Relaxed structures: SrFI on In2Se3-tet

In the stack, the two sheets are strained by up to about 3% to share a cell.

The stack (F24I24In30Se45Sr24), relaxed in r2SCAN+rVV10:
147
Lattice="12.0048 0 0 -6.0024 17.6652 0 0 0 30.4489" pbc="T T F"
Se 0.001 0.006 7.003
Se 4.001 0.006 7.004
Se 8.003 0.006 7.003
Se 2.001 3.539 7.002
Se 6.002 3.539 7.003
Se 10.006 3.541 7.004
Se -0.001 7.072 7.003
Se 4.001 7.072 7.004
Se 8.004 7.072 7.002
Se -2.001 10.605 7.003
Se 2.001 10.605 7.006
Se 6.003 10.605 7.003
Se -4.002 14.139 7.002
Se 0 14.137 7.003
Se 4 14.137 7.003
In 0 2.348 8.316
In 4.001 2.349 8.315
In 8.006 2.35 8.312
In -2 5.883 8.317
In 2 5.881 8.311
In 6.004 5.883 8.313
In -0.001 9.414 8.315
In 4.003 9.414 8.315
In 8.003 9.414 8.314
In -2.001 12.948 8.314
In 2.001 12.95 8.315
In 6.003 12.949 8.314
In -4.002 16.479 8.314
In 0 16.481 8.315
In 4.001 16.482 8.314
Se 2 1.176 9.996
Se 6.003 1.176 9.995
Se 10.004 1.174 9.994
Se 0.001 4.711 9.997
Se 4 4.712 9.997
Se 8.005 4.71 9.99
Se -1.999 8.241 9.99
Se 2 8.241 9.999
Se 6.003 8.241 9.993
Se -4.002 11.778 9.99
Se 0.003 11.775 9.996
Se 4.001 11.773 9.998
Se -1.999 15.31 9.993
Se 2.001 15.306 9.997
Se 5.999 15.306 9.994
In 2.002 1.191 12.509
In 6.003 1.188 12.507
In 10.005 1.187 12.505
In -0.001 4.72 12.51
In 4.002 4.721 12.511
In 8.002 4.716 12.5
In -2 8.253 12.5
In 2.001 8.255 12.513
In 6 8.254 12.504
In -4.004 11.787 12.499
In 0.001 11.787 12.509
In 4.002 11.788 12.51
In -2 15.323 12.504
In 2 15.319 12.511
In 6 15.322 12.506
Se 6.007 3.522 13.742
Se 10 3.518 13.739
Se -0.007 7.059 13.748
Se 8.005 7.051 13.722
Se -2.01 10.591 13.729
Se 6.011 10.592 13.738
Se -4 14.13 13.727
Se -0.006 14.123 13.748
Se 2.002 17.649 13.746
Se -6 17.66 13.744
Se -2.003 17.662 13.742
Se 2.001 3.532 13.751
Se 4.005 7.06 13.752
Se 2 10.591 13.756
Se 4.004 14.122 13.752
I 1.811 1.636 17.436
I 7.813 1.651 17.439
I -1.185 4.594 17.447
I 4.806 4.59 17.442
I 1.813 7.531 17.438
I 1.813 13.418 17.437
I -1.187 16.356 17.442
I 4.808 16.361 17.438
I 7.81 7.539 17.47
I -1.18 10.473 17.462
I 4.801 10.474 17.452
I -4.194 13.408 17.464
Sr 4.812 1.642 19.104
Sr 10.814 1.642 19.104
Sr 1.811 4.587 19.104
Sr 7.813 4.586 19.106
Sr -1.189 7.532 19.107
Sr 4.81 7.532 19.105
Sr 1.811 10.474 19.104
Sr 7.812 10.474 19.109
Sr -1.189 13.418 19.106
Sr 4.81 13.418 19.105
Sr -4.192 16.364 19.105
Sr 1.811 16.363 19.104
F 0.31 0.17 20.447
F 3.312 0.17 20.447
F 6.313 0.171 20.446
F 9.314 0.171 20.447
F 0.31 3.112 20.445
F 3.311 3.112 20.446
F 6.312 3.112 20.446
F 9.314 3.112 20.446
F 0.311 6.06 20.447
F 3.311 6.06 20.447
F 6.312 6.059 20.446
F 9.314 6.059 20.447
F -2.69 9.003 20.449
F 0.311 9.002 20.448
F 3.311 9.002 20.448
F 6.312 9.004 20.449
F -2.691 11.945 20.448
F 0.311 11.946 20.447
F 3.311 11.946 20.447
F 6.311 11.945 20.448
F -2.691 14.894 20.446
F 0.31 14.893 20.447
F 3.311 14.893 20.447
F 6.312 14.894 20.446
Sr 1.811 1.642 21.805
Sr 7.813 1.642 21.805
Sr -1.19 4.587 21.803
Sr 4.812 4.587 21.804
Sr 1.811 7.531 21.804
Sr 7.813 7.531 21.803
Sr -1.19 10.474 21.803
Sr 4.812 10.474 21.804
Sr -4.192 13.418 21.802
Sr 1.811 13.418 21.804
Sr -1.19 16.363 21.805
Sr 4.812 16.363 21.805
I 4.812 1.642 23.448
I 10.814 1.642 23.448
I 1.811 4.586 23.448
I 7.813 4.586 23.448
I -1.191 7.53 23.448
I 4.812 7.53 23.448
I 1.81 10.475 23.448
I 7.813 10.475 23.448
I -1.191 13.419 23.448
I 4.812 13.419 23.448
I -4.192 16.363 23.448
I 1.81 16.363 23.448
